Relaxed surfaces of OCs2Rb (P-3m1)

Miller indices refer to the conventional cell with roughly a = 4.3 Å, c = 12.3 Å. A slab's termination, or an adsorbate's site, needn't be the most stable one. Unless it was free, the lattice is the bulk crystal's, which may come from another functional.

A (0001) slab (2 Cs, 1 O and 1 Rb atoms), relaxed in r2SCAN+rVV10 with the first atom held:
4
Lattice="4.3419 0 0 -2.1709 3.7602 0 0 0 23.6607" pbc="T T F"
Cs 0 2.507 11.079
Cs 2.171 1.253 8.195
O 0 0 9.614
Rb 0 0 15.564

A (0001) slab (4 Cs, 2 O and 2 Rb atoms), relaxed in r2SCAN+rVV10:
8
Lattice="4.3419 0 0 0 7.5203 0 0 0 28.0526" pbc="T T F"
Rb 0 7.519 8.196
Cs 2.171 1.256 12.582
Cs 0 5.012 12.574
O 0 0.002 14.026
O 2.171 3.758 14.026
Cs 0 2.504 15.47
Cs 2.171 6.269 15.478
Rb 2.171 3.762 19.857

A (01-14) slab (14 Cs, 7 O and 7 Rb atoms), relaxed in r2SCAN+rVV10:
28
Lattice="4.3419 0 0 0 19.0386 0 0 0 30.9575" pbc="T T F"
Rb 0 7.785 7.26
Cs 2.171 2.366 8.663
Cs 2.171 17.819 9.01
O 0 0.466 9.243
Rb 2.171 11.591 9.713
Cs 0 5.109 10.838
O 2.171 3.298 11.32
Cs 0 1.418 11.794
Rb 0 14.943 12.705
Cs 2.171 7.889 12.887
O 0 6.055 13.44
Cs 2.171 4.215 13.935
Cs 0 10.737 14.93
O 2.171 8.912 15.479
Rb 2.171 18.431 15.479
Cs 0 7.086 16.028
Cs 2.171 13.608 17.023
O 0 11.768 17.518
Cs 2.171 9.934 18.07
Rb 0 2.88 18.253
Cs 0 16.405 19.163
O 2.171 14.525 19.638
Cs 0 12.715 20.12
Rb 2.171 6.233 21.245
O 0 17.357 21.715
Cs 2.171 0.005 21.947
Cs 2.171 15.457 22.294
Rb 0 10.038 23.698

A (01-13) slab (12 Cs, 6 O and 6 Rb atoms), relaxed in r2SCAN+rVV10 with the first 8 atoms held:
24
Lattice="4.3419 0 0 -2.1709 16.2326 0 0 0 31.3537" pbc="T T F"
Cs 2.171 7.136 13.598
O 0 5.226 13.7
Cs 2.171 3.316 13.803
Rb 0 14.649 15.052
Cs 0 9.749 16.302
O 2.171 7.839 16.404
Cs 0 5.929 16.507
Rb 0 1.029 17.756
Cs 0 14.892 8.242
Cs 2.171 2.275 8.348
Rb 0 8.748 8.34
O 0 0.302 8.68
Cs 0 4.759 10.938
O 2.171 2.882 11.076
Cs 0 0.932 11.32
Rb 2.171 11.599 11.819
Cs 2.171 12.167 18.734
O 0 10.244 19.037
Cs 2.171 8.349 19.184
Rb 2.171 3.897 21.204
O 2.171 12.877 21.354
Cs 0 10.913 21.728
Cs 0 14.522 21.793
Rb 0 7.06 24.377

A (10-14) slab (14 Cs, 7 O and 7 Rb atoms), relaxed in r2SCAN+rVV10 with the first 20 atoms held:
28
Lattice="4.3419 0 0 0 19.0386 0 0 0 36.7324" pbc="T T F"
O 0 7.156 12.801
Rb 0 16.676 12.801
Cs 0 4.29 13.196
Cs 2.171 7.052 14.71
O 2.171 4.186 15.106
Rb 2.171 13.705 15.106
Cs 2.171 1.32 15.502
Cs 0 4.081 17.016
O 0 1.215 17.411
Rb 0 10.735 17.411
Cs 0 17.388 17.807
Cs 2.171 1.111 19.321
Rb 2.171 7.764 19.717
O 2.171 17.283 19.717
Cs 2.171 14.417 20.113
Cs 0 17.179 21.626
Rb 0 4.794 22.022
O 0 14.313 22.022
Cs 0 11.447 22.418
Cs 2.171 14.208 23.932
Rb 2.171 1.294 9.783
Rb 0 6.273 10.3
Cs 2.171 9.044 11.986
O 2.171 11.426 24.287
Cs 2.171 8.666 24.433
Cs 0 11.377 26.227
O 0 8.629 26.444
Cs 2.171 7.794 27.886

A (10-13) slab (12 Cs, 6 O and 6 Rb atoms), relaxed in r2SCAN+rVV10 with the first 16 atoms held:
24
Lattice="4.3419 0 0 2.1709 16.2326 0 0 0 35.8602" pbc="T T F"
O 4.342 3.167 12.799
Cs 4.342 0.387 13.598
Rb 2.171 9.977 14.151
Cs 2.171 3.335 14.704
O 2.171 0.554 15.503
Cs 4.342 14.006 16.302
Rb 4.342 7.364 16.855
Cs 4.342 0.722 17.408
O 2.171 14.174 18.207
Cs 2.171 11.393 19.005
Rb 2.171 4.751 19.559
Cs 4.342 14.342 20.112
O 4.342 11.561 20.911
Cs 4.342 8.78 21.709
Rb 4.342 2.138 22.262
Cs 2.171 11.729 22.816
Cs 4.342 6.359 8.842
O 2.171 5.709 10.375
Cs 2.171 2.979 10.891
Cs 4.342 5.879 12.37
O 2.171 8.561 23.889
Cs 4.342 6.888 24.657
Rb 4.342 15.198 25.866
Rb 2.171 9.962 26.038
